Relaxed structures from a DFT study of an interstitial N2 molecule in amorphous In-Ga oxide (In:Ga = 1:5)

They can include metastable forms and reference structures, such as a clean host or a free molecule. Learned potentials proposed many of the starting structures, and made any amorphous part.

A periodic cell (Ga60In12N2O108), relaxed in r2SCAN:
182
Lattice="12.9408 0 0 0 12.9408 0 0 0 12.9408" pbc="T T T"
O 9.576 12.319 0.056
Ga 6.168 5.361 0.197
In 12.188 8.207 0.167
O 6.049 8.595 0.262
Ga 10.023 1.195 0.406
O 8.269 1.745 0.44
O 5.783 2.014 0.424
O 2.879 2.241 0.382
Ga 5.128 10.291 0.441
Ga 7.877 8.337 0.467
O 8.547 9.998 0.705
In 2.731 0.223 0.819
O 7.561 4.293 0.825
O 6.499 11.607 0.877
O 1.104 8.476 0.958
Ga 5.617 0.26 1.14
O 0.18 3.329 1.08
O 12.939 6.113 1.107
O 11.651 0.578 1.216
Ga 9.398 4.256 1.307
O 10.465 2.78 1.389
O 11.792 10.834 1.374
Ga 1.96 3.386 1.502
Ga 1.917 6.787 1.516
O 10.608 8.219 1.464
O 1.377 11.827 1.466
O 2.806 5.038 1.6
Ga 7.057 2.588 1.76
O 8.056 7.084 1.782
In 2.243 9.966 1.839
O 5.548 5.978 1.864
Ga 12.084 2.187 2.163
O 10.398 5.503 2.2
In 9.979 10.12 2.202
O 4.44 10.428 2.218
Ga 12.684 12.34 2.254
O 4.197 0.172 2.365
O 6.87 0.854 2.561
Ga 4.327 4.856 2.716
O 3.084 8.028 2.686
O 0.618 1.124 2.785
Ga 9.712 7.208 2.845
O 5.287 3.255 2.948
Ga 12.196 5.864 2.871
O 8.355 3.228 3.022
Ga 6.743 6.844 3.084
O 2.095 3.2 3.349
O 1.159 6.487 3.391
O 9.644 11.863 3.397
Ga 4.425 9.025 3.523
Ga 7.926 12.658 3.534
O 9.178 8.896 3.725
O 1.255 9.699 3.745
Ga 4.887 11.906 3.671
O 6.129 8.435 3.751
O 11.352 7.183 3.933
O 6.713 11.362 3.943
O 11.238 2.144 3.966
O 12.377 11.821 4.04
O 12.667 4.497 4.098
Ga 9.449 2.275 4.249
O 8.535 6.263 4.214
Ga 1.616 1.602 4.287
Ga 1.632 4.812 4.322
O 3.467 5.252 4.312
Ga 1.807 8.01 4.342
Ga 4.818 2.205 4.421
O 6.032 5.775 4.505
In 7.447 4.317 4.604
O 4.11 10.518 4.638
In 7.538 9.642 4.845
Ga 1.017 11.189 4.842
O 4.872 0.41 4.922
O 8.487 0.855 4.939
O 2.066 12.779 4.864
Ga 10.743 11.515 4.976
Ga 12.112 3.162 5.269
O 3.475 8.169 5.278
Ga 11.792 8.188 5.381
O 3.22 2.212 5.479
O 6.184 2.894 5.508
O 9.18 3.61 5.488
In 4.462 6.39 5.677
O 0.717 2.319 5.774
O 11.586 9.985 5.795
Ga 8.904 6.862 5.894
O 0.549 7.575 5.861
O 9.012 10.837 5.912
Ga 3.371 0.338 6.146
O 1.581 4.882 6.254
O 7.558 8.016 6.329
O 1.769 10.396 6.309
Ga 3.728 9.937 6.356
O 10.579 12.824 6.425
Ga 8.677 12.574 6.514
O 10.405 7.746 6.647
N 0.147 12.497 6.688
O 6.859 12.862 6.677
Ga 6.802 1.779 6.789
O 11.361 3.382 6.914
O 5.825 9.926 6.861
Ga 2.087 3.085 7.019
O 3.93 11.789 7.11
Ga 0.709 6.227 7.182
Ga 9.54 3.761 7.345
O 9.103 5.615 7.277
Ga 5.689 11.703 7.512
N 0.419 0.057 7.62
In 10.373 9.734 7.601
O 4.463 6.486 7.685
O 8.12 2.659 7.814
O 2.701 1.173 7.859
O 3.726 3.56 7.92
Ga 6.98 8.856 7.867
O 3.209 9.08 7.964
Ga 1.566 9.923 8.05
O 5.794 1.843 8.32
O 12.063 6.112 8.287
Ga 10.713 12.875 8.32
Ga 10.253 6.577 8.411
O 8.398 9.892 8.439
O 8.866 12.775 8.471
O 0.953 3.385 8.576
O 12.914 9.209 8.576
Ga 12.064 3.129 8.665
Ga 4.552 4.932 8.724
O 1.615 6.804 8.688
Ga 3.338 7.465 8.949
O 11.104 11.199 8.928
Ga 4.12 1.933 9.046
O 11.636 1.288 9.076
O 6.381 4.711 9.106
O 10.405 3.828 9.178
O 6.203 11.589 9.234
O 6.564 7.812 9.347
O 1.532 11.302 9.342
Ga 2.21 0.049 9.412
Ga 6.962 2.92 9.364
O 10.489 8.266 9.382
Ga 8.009 11.47 9.468
In 12.848 7.461 9.78
O 3.992 0.159 9.859
O 9.055 6.024 9.892
Ga 7.203 6.139 9.951
O 3.868 5.905 10.1
In 12.681 10.59 10.255
Ga 1.482 3.106 10.412
O 1.196 1.158 10.526
O 3.336 2.856 10.504
O 3.594 8.461 10.518
O 8.202 2.854 10.738
O 5.768 2.299 10.824
O 12.492 3.186 10.835
Ga 9.687 9.17 10.839
Ga 12.267 1.141 10.882
Ga 9.987 3.209 10.87
Ga 5.283 12.223 10.898
O 8.553 10.599 10.988
In 5.56 8.432 11.145
O 0.709 8.796 11.244
O 7.112 12.819 11.388
Ga 9.922 6.266 11.508
O 11.772 6.634 11.499
O 5.559 10.495 11.523
O 12.3 12.284 11.476
O 10.597 1.632 11.619
O 1.589 4.596 11.611
O 6.579 6.42 11.674
Ga 3.222 5.448 11.768
O 11.204 9.802 11.756
Ga 7.204 1.687 11.879
O 9.011 7.813 11.951
Ga 2.422 8.628 11.99
Ga 4.391 2.632 12.117
O 10.163 4.586 12.27
O 4.641 4.471 12.512
In 12.561 4.678 12.479
Ga 7.934 11.492 12.603
O 4.398 12.845 12.553
O 2.8 6.949 12.726
Ga 11.189 11.503 12.711
O 3.25 9.973 12.912

A periodic cell (Ga60In12N2O108), relaxed in HSE06:
182
Lattice="12.9408 0 0 0 12.9408 0 0 0 12.9408" pbc="T T T"
O 9.589 12.322 0.035
Ga 6.178 5.357 0.205
In 12.2 8.191 0.156
O 6.066 8.604 0.229
Ga 10.036 1.196 0.397
O 8.282 1.741 0.426
O 5.791 2.003 0.441
O 2.89 2.23 0.41
Ga 5.125 10.286 0.428
Ga 7.886 8.341 0.457
O 8.575 9.995 0.691
In 2.765 0.216 0.843
O 7.577 4.287 0.82
O 6.509 11.583 0.857
O 1.094 8.468 0.969
Ga 5.643 0.241 1.141
O 0.183 3.327 1.089
O -0.001 6.1 1.104
O 11.646 0.586 1.232
Ga 9.415 4.272 1.269
O 10.456 2.785 1.386
O 11.795 10.853 1.367
Ga 1.96 3.38 1.517
Ga 1.916 6.785 1.519
O 10.635 8.219 1.459
O 1.399 11.843 1.49
O 2.804 5.032 1.617
Ga 7.095 2.565 1.747
O 8.056 7.097 1.778
In 2.24 9.961 1.824
O 5.572 5.954 1.885
Ga 12.072 2.194 2.168
O 10.397 5.508 2.192
In 9.999 10.111 2.185
O 4.434 10.418 2.204
Ga 12.69 12.348 2.257
O 4.23 0.152 2.368
O 6.912 0.827 2.534
Ga 4.325 4.852 2.727
O 3.085 8.029 2.684
O 0.592 1.133 2.812
Ga 9.714 7.209 2.833
Ga 12.194 5.871 2.868
O 8.332 3.218 3.04
O 5.272 3.256 2.988
Ga 6.759 6.841 3.098
O 2.085 3.201 3.364
O 1.161 6.492 3.389
O 9.65 11.83 3.399
Ga 4.429 9.03 3.509
Ga 7.945 12.642 3.533
O 6.131 8.436 3.743
O 9.183 8.898 3.696
O 1.285 9.708 3.738
Ga 4.896 11.91 3.689
O 11.347 7.185 3.927
O 11.218 2.183 3.968
O 6.718 11.363 3.951
O 12.387 11.802 4.039
O 12.667 4.514 4.102
O 8.523 6.266 4.205
Ga 1.597 1.61 4.302
Ga 9.432 2.287 4.264
Ga 1.632 4.82 4.324
O 3.465 5.261 4.32
Ga 1.814 8.017 4.332
Ga 4.803 2.217 4.454
O 6.041 5.789 4.537
In 7.41 4.3 4.597
O 4.122 10.513 4.636
In 7.559 9.636 4.81
Ga 1.039 11.192 4.829
O 4.854 0.419 4.929
O 8.507 0.836 4.928
O 2.06 12.793 4.872
Ga 10.748 11.509 4.973
Ga 12.107 3.181 5.267
O 3.474 8.169 5.274
Ga 11.779 8.181 5.381
O 3.204 2.217 5.502
O 6.174 2.889 5.537
O 9.132 3.61 5.503
In 4.458 6.404 5.673
O 0.705 2.334 5.781
O 0.538 7.576 5.848
O 11.552 9.971 5.793
Ga 8.884 6.856 5.889
O 8.991 10.835 5.906
Ga 3.361 0.341 6.155
O 1.566 4.886 6.256
O 7.56 8.036 6.315
O 1.771 10.403 6.307
Ga 3.732 9.939 6.357
O 10.572 12.803 6.42
Ga 8.668 12.569 6.503
O 10.385 7.746 6.639
N 0.139 12.501 6.684
O 6.855 12.882 6.694
Ga 6.792 1.792 6.829
O 11.34 3.385 6.906
O 5.797 9.925 6.891
Ga 2.08 3.096 7.024
O 3.933 11.791 7.103
Ga 0.704 6.242 7.175
Ga 9.525 3.771 7.35
O 9.104 5.625 7.277
Ga 5.687 11.706 7.516
N 0.414 0.08 7.597
In 10.338 9.739 7.583
O 4.451 6.477 7.675
O 8.111 2.674 7.837
O 2.706 1.163 7.876
O 3.706 3.561 7.944
Ga 6.97 8.856 7.857
O 3.199 9.075 7.961
Ga 1.571 9.934 8.047
O 12.062 6.144 8.28
Ga 10.713 12.859 8.309
O 5.785 1.871 8.352
Ga 10.254 6.599 8.397
O 8.38 9.895 8.425
O 8.872 12.759 8.459
Ga 12.054 3.108 8.648
O 0.939 3.371 8.577
O 12.936 9.209 8.596
Ga 4.553 4.934 8.721
O 1.609 6.805 8.682
Ga 3.332 7.459 8.941
O 11.108 11.183 8.903
O 11.625 1.278 9.071
Ga 4.106 1.934 9.059
O 6.377 4.724 9.12
O 10.412 3.82 9.177
O 6.208 11.616 9.234
O 6.569 7.814 9.346
O 1.521 11.312 9.335
Ga 2.215 0.046 9.425
Ga 6.956 2.94 9.387
O 10.473 8.28 9.368
Ga 8.007 11.464 9.457
In 12.859 7.465 9.776
O 3.99 0.163 9.883
O 9.061 6.033 9.885
Ga 7.209 6.148 9.96
O 3.849 5.891 10.091
In 12.679 10.589 10.243
Ga 1.478 3.099 10.41
O 1.19 1.157 10.519
O 3.331 2.841 10.526
O 3.603 8.434 10.516
O 8.213 2.842 10.738
O 12.496 3.182 10.845
Ga 9.696 9.173 10.841
Ga 12.267 1.138 10.871
O 5.776 2.325 10.854
Ga 9.995 3.206 10.866
Ga 5.284 12.221 10.906
O 8.556 10.599 10.976
In 5.564 8.438 11.13
O 0.712 8.787 11.247
O 7.105 12.818 11.4
Ga 9.94 6.272 11.489
O 11.786 6.637 11.49
O 5.532 10.488 11.506
O 12.296 12.279 11.458
O 10.611 1.638 11.618
O 1.592 4.585 11.609
O 6.581 6.415 11.678
O 11.216 9.802 11.747
Ga 3.22 5.444 11.762
Ga 7.208 1.682 11.878
O 9.025 7.811 11.944
Ga 2.426 8.614 11.979
Ga 4.396 2.642 12.138
O 10.173 4.596 12.257
O 4.639 4.48 12.523
In 12.583 4.667 12.479
Ga 7.951 11.491 12.597
O 4.407 12.819 12.574
O 2.78 6.936 12.723
Ga 11.197 11.499 12.698
O 3.245 9.95 12.909
